Relaxed structures: amorphous SiO2/HfO2 with an oxide layer of 75% Ce and 25% Nd

Each slab has the added oxide between SiO2 below and HfO2 above. Learned potentials melted, quenched and relaxed it. DFT then relaxed only its middle, for up to 12 steps.

A slab (Ce6Hf24Nd2O111Si24), relaxed in r2SCAN:
167
Lattice="10.5 0 0 0 10.5 0 0 0 29" pbc="T T F"
O 3.696 0.195 5.006
O 1.957 2.213 5.043
O 0.95 10.071 5.092
O 6.264 9.827 5.206
O 7.103 7.134 5.379
O 8.821 9.131 5.389
Si 2.177 0.62 5.466
O 6.562 4.452 5.474
O 9.173 5.46 5.469
O 1.336 4.87 5.56
O 0.394 7.495 5.721
O 3.919 3.954 5.818
Si 7.304 8.705 5.834
Si 5.102 0.3 5.862
Si 2.313 3.588 5.91
Si 7.601 5.665 5.916
Si 10.387 9.056 5.877
O 5.554 1.892 5.982
Si 0.138 5.901 6.07
Si 5.445 3.518 6.276
O 2.238 0.575 7.074
O 4.855 10.169 7.346
O 6.982 8.707 7.447
O 10.259 9.547 7.419
O 2.057 3.175 7.457
O 7.612 5.646 7.538
O 0.058 5.784 7.685
O 5.776 3.847 7.866
Si 1.889 1.726 8.142
Si 5.565 8.991 8.212
O 4.657 7.613 8.251
O 2.095 7.114 8.38
O 0.335 1.472 8.538
Si 6.919 4.729 8.67
Si 10.296 10.442 8.748
Si 1.035 6.008 8.932
Si 3.39 7.551 9.239
O 8.036 3.711 9.288
O 2.852 1.565 9.402
O 8.864 0.103 9.507
O 1.909 4.744 9.517
O 5.793 9.482 9.723
O 0.649 9.564 9.79
O 6.295 5.512 9.952
O 3.135 8.974 9.968
O 0.271 6.573 10.254
O 3.591 6.5 10.43
Si 2.917 5.044 10.769
Si 8.196 3.491 10.885
O 4.269 4.2 10.93
Si 1.817 9.348 10.852
Si 8.568 0.609 11.017
Si 2.995 1.432 11.001
Si 5.655 10.276 11.116
O 9.033 2.156 11.201
O 6.988 0.677 11.26
O 4.515 0.938 11.284
Si 5.705 4.804 11.334
O 8.959 4.76 11.535
O 2.086 0.225 11.614
O 6.723 3.534 11.591
O 2.51 2.768 11.718
Si 0.849 6.694 11.778
O 1.517 8.16 11.911
O 1.926 5.458 12.037
O 9.209 10.16 12.155
O 5.563 9.357 12.435
O 5.61 5.699 12.659
O 10.183 6.573 12.883
Si 9.123 5.334 13.022
O 0.484 2.059 13.542
O 4.873 2.733 13.595
Ce 2.247 2.981 13.842
Si 9.175 10.048 13.786
O 7.908 5.876 13.912
Nd 6.303 7.72 13.898
O 9.845 4.29 14.012
Ce 5.18 0.823 14.189
O 0.182 9.794 14.323
O 8.212 8.907 14.379
O 3.028 0.874 14.515
O 8.539 0.942 14.458
O 3.437 4.732 14.493
Ce 5.621 4.426 14.849
Hf 9.635 2.482 15.045
O 5.313 9.521 15.167
Hf 1.482 0.07 15.548
O 4.754 6.61 15.629
O 1.13 7.148 15.747
O 8.21 3.57 15.945
O 1.167 4.553 15.904
Ce 9.724 5.939 15.86
O 0.922 1.934 15.965
Hf 2.723 5.924 15.997
O 5.048 2.934 16.063
O 7.84 7.07 16.432
O 2.621 9.593 16.848
Ce 8.459 8.959 17.046
Nd 4.69 8.563 17.224
O 10.476 9.951 17.159
O 3.257 4.647 17.582
O 6.61 9.725 17.603
O 9.753 4.737 17.728
O 9.716 2.04 17.766
Ce 1.244 3.306 17.845
O 6.4 4.616 17.76
O 2.84 7.14 17.779
O 10.04 7.352 17.846
O 3.096 1.968 17.862
O 6.515 1.964 17.982
Hf 1.241 8.461 17.999
Hf 8.101 3.321 18.103
Hf 4.807 3.196 18.156
O 4.61 9.99 19.149
O 8.456 9.963 19.18
Hf 6.547 0.462 19.293
Hf 10.003 0.701 19.3
Hf 3.037 0.657 19.397
O 1.269 4.81 19.392
Hf 6.494 5.819 19.442
Hf 3.099 5.86 19.378
Hf 9.877 5.977 19.386
O 1.34 9.969 19.372
O 4.851 7.137 19.631
O 4.715 4.601 19.688
O 8.203 4.621 19.657
O 4.752 1.931 19.848
O 8.264 1.918 19.837
O 1.194 1.996 19.778
O 8.135 7.138 19.768
O 1.233 7.258 19.837
O 2.982 0.794 21.468
O 6.486 0.794 21.468
O 9.985 0.793 21.469
O 2.989 6.045 21.468
O 6.491 6.044 21.465
O 9.986 6.043 21.467
O 2.99 3.321 21.668
O 6.492 3.322 21.665
O 9.989 3.322 21.666
O 2.989 8.573 21.662
O 6.488 8.572 21.66
O 9.989 8.571 21.662
Hf 1.239 7.46 21.95
Hf 4.738 7.46 21.948
Hf 8.239 7.46 21.947
Hf 1.238 2.21 21.954
Hf 4.742 2.211 21.953
Hf 8.239 2.209 21.954
Hf 2.99 4.795 23.055
Hf 6.492 4.799 23.052
Hf 9.989 4.795 23.054
Hf 2.988 10.047 23.053
Hf 6.487 10.044 23.052
Hf 9.987 10.046 23.052
O 1.236 0.841 23.427
O 4.736 0.842 23.424
O 8.237 0.842 23.429
O 1.24 6.091 23.423
O 4.742 6.092 23.422
O 8.239 6.095 23.425
O 1.239 3.649 23.482
O 4.743 3.652 23.479
O 8.24 3.653 23.479
O 1.238 8.9 23.475
O 4.739 8.9 23.476
O 8.236 8.901 23.472

A slab (Ce6Hf24Nd2O111Si24), relaxed in r2SCAN:
167
Lattice="10.5 0 0 0 10.5 0 0 0 30" pbc="T T F"
O 6.327 1.685 5.543
O 8.274 3.358 5.461
O 5.627 4.313 5.777
O 10.084 5.055 5.871
O 4.597 10.316 5.903
O 1.891 0.118 6.002
Si 6.782 3.162 6.033
O 0.167 2.249 6.176
Si 9.652 3.538 6.317
O 1.067 7.062 6.323
O 9.02 7.674 6.343
O 9.786 10.264 6.302
O 7.184 9.766 6.405
Si 5.993 0.391 6.471
O 3.271 8.268 6.543
O 3.303 5.57 6.618
Si 3.222 9.884 6.623
Si 0.534 0.724 6.705
Si 10.114 6.482 6.681
Si 8.67 9.215 6.833
Si 4.653 4.762 7.042
Si 2.508 6.942 7.035
O 6.888 3.154 7.661
O 4.352 3.371 7.879
O 9.363 3.619 7.9
O 5.704 0.952 7.994
O 5.41 5.811 8.008
O 3.261 10.345 8.175
O 0.81 0.624 8.335
O 9.987 6.098 8.273
Si 5.638 2.513 8.467
O 8.748 9.251 8.455
O 2.224 7.022 8.627
Si 9.175 4.836 8.939
O 6.569 7.898 8.953
Si 2.168 0.381 9.224
O 7.698 5.417 9.203
Si 6.348 6.304 9.208
Si 7.697 8.866 9.636
O 2.497 1.94 9.69
O 2.486 4.594 9.823
Si 1.807 6.042 9.838
O 5.944 2.642 10.006
O 9.854 4.528 10.329
O 6.893 10.072 10.374
O 5.682 6.013 10.642
O 1.99 10.085 10.609
Si 2.49 3.171 10.732
O 8.555 8.135 10.833
O 0.98 6.623 10.988
O 10.418 1.124 11.503
Si 5.492 2.597 11.532
O 3.908 2.91 11.549
Si 0.977 10.459 11.867
O 1.493 3.403 11.958
Si 6.667 10.254 11.989
O 0.179 9.08 12.114
O 6.088 1.272 12.235
Si 5.652 5.521 12.197
Ce 9.769 5.63 12.225
O 6.119 3.87 12.319
Si 9.127 8.793 12.252
O 8.179 10.065 12.639
O 4.135 5.593 12.662
O 5.831 9.134 12.758
O 9.184 3.762 12.869
O 6.829 6.137 13.094
Hf 0.072 2.292 13.156
O 1.557 0.536 13.27
O 8.961 7.654 13.375
O 0.854 5.795 13.61
Ce 3.365 3.964 13.94
O 3.937 2.031 14.335
O 2.404 7.922 14.29
Ce 6.881 8.031 14.412
O 9.185 1.636 14.483
Nd 7.321 3.453 14.536
O 1.404 2.832 14.661
Si 1.569 6.591 14.796
O 5.174 4.386 15.226
O 4.907 7.443 15.241
O 4.06 9.942 15.223
Si 3.603 8.394 15.308
O 8.798 4.852 15.38
Ce 2.29 1.09 15.494
O 2.57 5.52 15.484
O 7.012 9.666 15.839
O 0.461 7.056 15.935
O 0.079 10.016 16.099
O 7.012 1.805 16.184
Hf 9.017 0.835 16.323
Hf 5.453 0.569 16.393
O 7.609 7.138 16.484
Hf 9.283 6.125 16.655
O 2.906 8.112 16.752
O 3.789 1.563 16.894
Nd 4.373 5.745 16.88
O 10.188 2.165 17.145
Hf 1.055 8.714 17.294
O 8.367 0.057 18.225
O 5.487 10.144 18.154
O 9.438 5.079 18.302
O 9.617 8.082 18.265
Ce 7.156 8.476 18.276
O 1.751 10.274 18.253
O 5.399 7.278 18.433
O 1.692 4.516 18.605
Hf 0.101 3.286 18.749
O 5.072 4.551 18.754
O 1.379 7.567 19.075
O 8.606 3.033 19.487
Si 10.417 7.95 19.717
O 7.406 6.7 19.848
O 3.6 1.452 19.91
O 0.334 1.619 19.921
Hf 1.868 0.329 20.114
Ce 8.503 1.035 20.101
Hf 4.888 3.058 20.059
Hf 5.396 6.069 20.121
Hf 5.074 10.402 20.133
O 6.271 1.575 20.161
Hf 8.6 5.106 20.218
Hf 1.789 5.689 20.209
O 3.524 6.602 20.293
O 6.81 9.421 20.536
O 10.469 9.36 20.548
O 10.141 6.644 20.576
O 10.494 4.228 20.701
O 6.647 4.306 20.735
O 3.36 9.488 20.705
O 3.355 4.074 20.783
O 1.611 0.17 22.324
O 5.112 0.174 22.325
O 8.603 0.174 22.325
O 1.611 5.421 22.329
O 5.113 5.425 22.33
O 8.604 5.426 22.331
O 1.614 2.895 22.519
O 5.116 2.897 22.525
O 8.614 2.898 22.523
O 1.614 8.144 22.521
O 5.114 8.146 22.526
O 8.612 8.147 22.523
Hf 3.364 4.01 22.811
Hf 6.864 4.015 22.814
Hf 10.364 4.01 22.811
Hf 3.365 9.259 22.808
Hf 6.863 9.264 22.811
Hf 10.364 9.258 22.807
Hf 1.614 1.423 23.907
Hf 5.115 1.424 23.911
Hf 8.613 1.425 23.909
Hf 1.614 6.673 23.911
Hf 5.115 6.675 23.915
Hf 8.612 6.676 23.914
O 3.363 0.129 24.279
O 6.862 0.13 24.287
O 10.361 0.129 24.277
O 3.363 2.57 24.337
O 6.865 2.572 24.337
O 10.365 2.57 24.336
O 3.364 5.379 24.284
O 6.861 5.381 24.292
O 10.363 5.38 24.282
O 3.363 7.822 24.338
O 6.865 7.823 24.339
O 10.364 7.822 24.337

A slab (Ce6Hf24Nd2O111Si24), relaxed in r2SCAN:
167
Lattice="10.5 0 0 0 10.5 0 0 0 30" pbc="T T F"
O 10.432 10.447 5.255
O 2.629 0.649 5.356
O 0.204 5.222 5.353
O 7.85 9.579 5.378
O 0.784 2.546 5.534
O 2.8 4.302 5.473
O 8.093 5.905 5.544
O 5.471 4.987 5.585
O 6.049 7.687 5.737
O 9.876 7.841 5.707
Si 1.084 0.961 5.837
O 5.212 10.276 5.752
Si 1.238 4.073 5.934
Si 9.383 9.387 5.948
O 4.524 2.376 6.068
Si 6.55 6.152 6.051
Si 9.622 6.257 6.054
Si 6.425 9.243 6.136
Si 4.026 0.804 6.224
Si 4.257 4.004 6.168
O 1.032 0.646 7.424
O 1.184 4.244 7.546
O 6.723 6.075 7.646
O 9.28 9.691 7.553
O 4.113 4.438 7.725
O 9.85 6.064 7.672
O 6.734 9.429 7.738
O 3.598 0.367 7.758
Si 2.177 0.593 8.547
Si 8.024 10.09 8.502
O 7.815 1.216 8.592
Si 0.467 5.274 8.566
O 5.628 2.714 8.872
Si 4.753 4.032 9.141
Si 6.428 6.465 9.133
O 1.603 6.159 9.348
O 2.014 1.99 9.387
O 5.453 7.718 9.422
Si 6.931 2.097 9.595
O 2.086 9.909 9.647
O 10.102 4.5 9.733
O 5.658 5.186 9.789
O 7.851 6.733 9.816
O 7.959 9.523 10
O 7.768 3.287 10.298
O 3.714 3.724 10.355
Si 2.835 2.369 10.733
O 10.291 10.006 10.712
O 6.401 1.096 10.759
O 3.852 1.125 10.879
Si 9.101 4.077 10.932
Si 2.051 6.571 10.897
Si 5.06 7.809 10.996
Si 1.301 9.557 11.044
O 3.693 6.938 11.144
O 1.323 7.966 11.234
Si 7.883 6.799 11.444
O 4.932 9.336 11.447
Si 8.864 9.573 11.359
Si 5.106 0.446 11.597
O 8.509 5.349 11.79
O 6.285 7.083 11.854
O 8.789 8.037 11.931
O 9.571 2.985 11.997
O 1.814 5.52 12.029
O 2.167 2.726 12.126
O 8.544 0.135 12.5
O 1.656 10.191 12.492
Nd 3.795 4.717 12.8
Ce 7.349 2.109 12.913
O 5.422 0.955 13.068
Nd 0.434 1.648 13.304
O 6.063 3.691 13.428
O 8.759 1.802 14.435
O 4.826 5.978 14.537
Ce 2.039 8.98 14.628
O 3.602 3.481 14.651
O 4.059 8.767 14.909
O 8.455 4.828 14.979
O 7.839 7.568 14.998
O 6.263 9.76 15.118
O 0.615 3.251 15.177
O 1.769 0.906 15.266
Hf 5.757 7.626 15.329
O 1.347 7.229 15.38
Ce 5.604 4.122 15.636
O 10.461 9.464 15.738
Si 8.192 6.179 15.827
Hf 9.211 3.202 15.912
Hf 2.4 2.733 15.994
Ce 8.214 9.895 15.958
O 6.669 5.954 16.441
O 7.126 2.911 16.466
Hf 4.863 10.219 16.732
O 9.373 1.167 16.799
O 4.183 1.682 16.875
O 9.383 6.373 16.872
Hf 0.72 0.222 17.141
O 2.757 9.879 17.126
O 5.763 8.321 17.159
O 3.553 4.097 17.33
Hf 0.732 7.091 17.318
O 6.754 0.287 17.423
O 2.867 7.24 17.622
O 1.643 2.022 17.827
O 9.39 3.546 17.854
O 8.419 8.861 18.018
O 1.167 5.322 18.186
O 0.789 8.983 18.322
Ce 7.796 1.954 18.614
Hf 3.979 2.649 18.729
Hf 3.025 5.682 18.799
O 4.701 9.759 18.875
Hf 2.839 9.062 19.049
O 10.17 0.512 19.136
O 5.812 2.175 19.09
Hf 6.485 8.72 19.166
O 5.527 6.883 19.349
O 10.266 7.118 19.349
O 7.334 4.72 19.381
O 4.681 4.511 19.555
Ce 9.527 5.159 19.577
Hf 9.527 8.992 19.638
Hf 0.779 2.062 19.713
O 2.392 3.461 19.938
Si 5.99 5.432 19.897
O 2.273 0.348 19.981
O 2.562 7.264 20.027
O 7.761 10.4 20.018
O 9.712 3.122 20.319
O 7.982 7.586 20.276
O 6.076 9.02 21.431
O 0.921 5.46 21.61
O 6.161 5.62 21.555
O 0.826 8.944 21.612
O 1.007 1.863 21.74
O 3.441 9.006 21.738
O 6.253 2.04 21.795
O 3.519 5.544 21.797
O 3.458 1.888 21.883
Hf 7.445 0.201 22.031
Hf 2.618 3.751 22.025
Hf 2.412 7.206 22.044
Hf 2.33 0.202 22.108
O 8.713 5.244 22.087
Hf 7.654 7.071 22.214
O 8.689 9.096 22.258
O 8.764 1.612 22.683
Hf 7.566 3.549 23.173
Hf 4.928 8.979 23.152
Hf 10.292 5.43 23.271
Hf 5.048 5.68 23.306
Hf 10.351 8.771 23.309
Hf 4.98 1.792 23.405
Hf 0.025 2.092 23.404
O 4.205 3.756 23.475
O 6.224 0.015 23.601
O 1.289 3.755 23.551
O 1.098 7.182 23.613
O 3.785 7.297 23.642
O 6.277 7.508 23.588
O 3.674 0.139 23.714
O 9.158 7.122 23.732
O 0.697 0.167 23.757
O 9.376 3.702 24.113
O 6.737 5.035 24.093
O 6.506 2.483 24.413

A slab (Ce6Hf24Nd2O111Si24), relaxed in r2SCAN:
167
Lattice="10.5 0 0 0 10.5 0 0 0 30" pbc="T T F"
O 8.019 7.15 5.425
O 6.321 9.27 5.53
O 5.318 6.712 5.677
O 4.869 4.063 5.818
O 8.17 0.663 5.88
Si 6.573 7.713 6.003
O 5.598 1.404 6.052
O 0.346 6.641 6.072
O 3.066 2.214 6.23
Si 6.651 0.181 6.317
O 2.818 5.676 6.323
Si 4.449 5.534 6.418
O 0.367 1.914 6.468
Si 9.285 6.987 6.463
Si 4.62 2.615 6.55
O 8.524 3.012 6.649
Si 9.27 1.555 6.745
O 1.88 10.378 6.795
Si 1.857 1.486 7.027
Si 1.638 6.504 7.074
O 9.398 8.479 7.116
O 8.886 5.684 7.346
O 2.342 7.92 7.394
O 6.735 7.722 7.623
Si 8.494 4.187 7.762
O 6.513 10.289 7.915
O 4.791 5.529 8.013
Si 1.972 9.331 8.029
O 9.37 0.597 8.069
O 4.869 2.918 8.152
Si 9.541 9.507 8.372
O 7.057 4.287 8.462
O 1.124 5.967 8.54
O 2.27 1.735 8.615
Si 6.81 8.898 8.733
O 9.59 3.572 8.79
Si 5.484 4.293 8.807
O 0.569 9.319 8.865
O 3.149 9.835 9.021
O 8.334 9.052 9.319
Si 2.956 0.779 9.762
Si 0.74 6.104 10.101
O 5.968 8.7 10.108
O 4.354 1.244 10.418
Si 9.628 3.467 10.409
O 5.349 4.16 10.402
O 10.089 7.236 10.387
O 10.164 1.964 10.691
O 0.211 4.689 10.685
O 1.913 0.654 10.994
O 1.969 6.347 11.107
O 6.4 6.374 11.141
O 10.095 9.864 11.348
Si 0.383 0.767 11.477
O 8.506 3.896 11.451
Si 6.463 7.957 11.49
Si 9.644 8.307 11.567
Si 5.571 5.088 11.714
O 8.02 8.339 11.823
Si 4.972 1.187 11.928
O 6.571 1.065 12.125
O 4.083 5.513 12.146
Si 2.51 5.481 12.395
O 1.837 4.037 12.691
O 4.205 0.027 12.776
O 4.627 2.537 12.804
O 10.219 7.738 12.942
O 5.653 8.129 12.885
O 0.531 1.206 13.046
Nd 9.74 5.165 13.03
O 6.356 4.699 13.096
O 1.988 6.312 13.724
Ce 7.034 2.361 13.855
Ce 2.755 2.315 13.985
O 9.36 3.123 14.003
Si 10.025 1.68 14.294
O 8.327 6.393 14.274
O 8.785 0.655 14.363
Hf 6.392 6.472 14.402
Hf 4.779 9.607 14.434
O 4.382 5.982 14.682
Nd 8.994 8.767 14.68
O 3.259 8.39 14.751
Si 3.006 6.828 14.878
O 6.525 8.411 15.18
O 3.12 0.494 15.319
O 5.824 0.65 15.267
O 3.31 3.635 15.366
O 0.648 1.797 15.453
O 7.057 2.834 15.827
O 0.213 9.48 16.016
O 6.227 5.826 16.313
O 2.682 6.338 16.4
Hf 1.61 0.381 16.614
Hf 4.413 4.91 16.559
O 8.811 7.907 16.865
Hf 6.239 1.458 17.097
O 4.692 8.316 17.212
O 4.835 3.054 17.448
Ce 6.693 7.973 17.435
O 7.295 10.294 17.722
O 1.997 9.278 17.795
Hf 10.359 8.677 17.926
O 2.127 1.78 18.061
Hf 3.019 7.629 18.174
O 10.418 0.244 18.354
O 4.137 5.74 18.423
O 4.817 0.62 18.564
O 0.95 7.037 18.593
O 7.499 2.123 18.815
O 7.668 5.969 18.946
Hf 3.837 2.328 19.101
O 8.962 8.762 19.506
Hf 7.778 0.088 19.721
O 9.965 3.581 19.696
Ce 0.673 1.553 19.784
O 2.613 3.769 19.902
Ce 7.69 3.926 19.906
O 3.734 8.302 19.863
O 6.463 8.844 19.9
O 5.377 3.527 20.028
Ce 0.833 5.284 20.039
Hf 4.578 9.986 20.31
Hf 4.334 5.202 20.369
Hf 7.824 7.31 20.409
O 2.968 0.919 20.578
O 6.192 0.725 20.846
O 9.377 0.942 20.768
O 6.081 6.146 20.876
O 2.599 6.158 20.864
O 9.489 6.211 20.87
O 0.847 4.771 22.467
O 4.343 4.773 22.47
O 7.852 4.775 22.47
O 0.842 10.022 22.462
O 4.352 10.023 22.463
O 7.847 10.025 22.462
O 0.851 2.05 22.65
O 4.346 2.051 22.656
O 7.848 2.05 22.656
O 0.848 7.297 22.66
O 4.347 7.299 22.658
O 7.845 7.299 22.658
Hf 2.597 0.933 22.941
Hf 6.097 0.934 22.944
Hf 9.599 0.931 22.943
Hf 6.096 6.183 22.95
Hf 2.597 6.18 22.953
Hf 9.597 6.18 22.952
Hf 0.85 3.515 24.048
Hf 7.85 3.516 24.049
Hf 0.847 8.766 24.047
Hf 4.348 8.768 24.047
Hf 7.847 8.77 24.047
Hf 4.346 3.516 24.051
O 2.593 4.806 24.426
O 6.097 4.809 24.421
O 9.602 4.809 24.427
O 2.595 10.057 24.409
O 6.099 10.062 24.419
O 9.596 10.06 24.417
O 2.597 2.363 24.476
O 6.097 2.369 24.472
O 9.601 2.366 24.469
O 2.599 7.617 24.478
O 6.096 7.62 24.476
O 9.595 7.619 24.475

A slab (Ce6Hf24Nd2O111Si24), relaxed in r2SCAN:
167
Lattice="10.5 0 0 0 10.5 0 0 0 30" pbc="T T F"
O 5.676 0.878 5.364
O 5.989 3.707 5.497
O 4.788 8.552 5.58
O 7.83 5.786 5.772
O 5.156 6.067 6.127
Si 5.959 2.256 6.247
O -0.001 6.681 6.219
Si 5.198 10.013 6.183
Si 6.423 5.077 6.273
O 2.629 6.923 6.259
Si 4.192 7.309 6.486
O 2.158 2.069 6.641
O 1.403 4.589 6.636
Si 8.938 6.659 6.627
O 8.448 8.192 6.62
O 8.978 0.225 6.855
O 7.445 2.252 6.87
O 3.774 10.405 6.853
Si 1.363 6.176 6.959
O 10.113 2.678 7.162
O 6.44 9.789 7.205
O 4.737 2.256 7.347
Si 1.163 3.161 7.323
Si 3.377 1.341 7.437
Si 8.029 9.513 7.413
Si 8.837 1.728 7.467
O 6.666 4.734 7.867
O 8.926 6.031 8.137
O 4.245 7.67 8.084
O 1.363 6.406 8.587
O 6.693 7.176 8.708
Si 7.486 5.762 8.821
O 2.813 1.052 8.934
O 1.645 3.34 8.878
O 8.263 9.516 9.023
O 8.643 1.626 9.075
Si 5.213 7.354 9.324
Si 2.666 2.465 9.787
Si 8.394 0.307 10.037
O 3.895 3.51 10.041
O 4.72 6.064 10.198
Si 1.158 6.408 10.183
O 7.738 5.188 10.282
O 5.308 8.629 10.342
O 1.831 7.841 10.541
O 6.946 0.267 10.812
O 10.157 6.219 10.77
Si 3.768 4.903 10.89
O 2.153 5.28 10.875
O 9.599 0.348 11.09
O 2.312 1.965 11.297
Si 5.784 9.804 11.412
Si 8.78 5.628 11.478
O 4.527 0.345 11.707
Si 2.275 8.294 12.018
O 2.1 9.94 12.018
Si 3.052 0.76 12.189
O 9.241 4.27 12.225
O 4.184 4.804 12.43
O 7.861 6.561 12.425
O 3.696 7.791 12.521
O 6.193 8.988 12.748
Ce 5.606 6.825 12.859
O 8.956 9.092 12.868
O 1.084 7.791 12.977
Ce 10.355 10.49 13.097
O 10.348 2.231 13.361
Si 9.271 3.446 13.63
Nd 1.911 3.743 13.554
O 2.75 1.35 13.654
O 7.791 3.078 14.155
O 10.217 4.324 14.636
Si 1.25 7.472 14.603
O 2.103 6.054 14.67
Ce 8.224 8.45 14.7
O 6.424 7.037 14.77
O 10.171 7.188 14.984
O 9.67 10.214 15.123
O 1.86 8.887 15.153
O 2.446 3.329 15.645
Nd 2.629 0.578 15.88
Hf 6.821 3.116 15.92
O 5.252 4.571 15.938
O 5.348 1.627 16.038
O 7.2 10.054 16.008
O 7.908 4.783 16.372
Ce 9.955 5.454 16.548
O 4.568 9.74 16.494
Ce 3.06 5.095 16.619
O 4.299 7.146 16.573
Si 5.905 0.223 16.655
O 8.199 2.032 16.792
O 8.308 7.377 16.798
Ce 6.342 6.19 16.926
O 0.733 1.158 16.957
O 1.206 6.516 17.045
Hf 9.251 0.467 17.078
Si 4.387 8.442 17.518
O 6.027 0.589 18.243
O 0.239 3.87 18.223
O 6.147 3.609 18.293
O 5.828 8.395 18.292
O 3.121 0.975 18.356
O 3.066 8.748 18.426
O 3.154 3.49 18.523
O 10.477 8.802 18.521
O 8.2 9.846 18.526
O 3.106 6.103 18.577
Hf 1.289 2.092 18.733
Hf 8.585 7.807 18.734
Hf 4.766 2.175 18.869
O 7.341 6.18 19.022
O 9.969 6.337 18.998
Hf 1.451 7.269 18.97
O 9.893 1.191 19.058
Hf 6.358 9.769 19.945
Hf 6.554 4.637 20.067
Hf 10.285 4.599 20.089
Hf 3.166 10.037 20.126
Hf 10.249 10.046 20.115
Hf 3.259 4.839 20.154
O 1.472 0.651 20.263
O 4.878 0.69 20.334
O 4.965 5.779 20.333
O 1.452 5.879 20.444
O 1.326 3.301 20.549
O 8.434 3.8 20.53
O 4.865 3.272 20.571
O 1.456 8.663 20.578
O 4.818 8.716 20.615
O 8.321 8.694 20.614
O 3.135 4.58 22.234
O 6.632 4.583 22.233
O 10.126 4.583 22.234
O 3.134 9.83 22.235
O 6.633 9.833 22.235
O 10.126 9.835 22.236
O 3.138 2.054 22.426
O 6.639 2.056 22.431
O 10.138 2.058 22.432
O 3.139 7.304 22.427
O 6.639 7.307 22.432
O 10.137 7.308 22.432
Hf 1.388 3.17 22.718
Hf 4.888 3.171 22.718
Hf 8.387 3.174 22.721
Hf 1.389 8.42 22.719
Hf 4.889 8.421 22.72
Hf 8.387 8.424 22.723
Hf 3.138 0.584 23.818
Hf 6.638 0.586 23.821
Hf 10.137 0.588 23.821
Hf 3.139 5.834 23.817
Hf 6.638 5.834 23.82
Hf 10.137 5.837 23.82
O 1.391 1.732 24.245
O 4.886 1.733 24.245
O 8.389 1.736 24.247
O 1.385 4.541 24.186
O 4.888 4.54 24.19
O 8.383 4.543 24.193
O 1.391 6.982 24.244
O 4.888 6.982 24.245
O 8.389 6.985 24.247
O 1.385 9.791 24.188
O 4.889 9.791 24.191
O 8.383 9.794 24.195
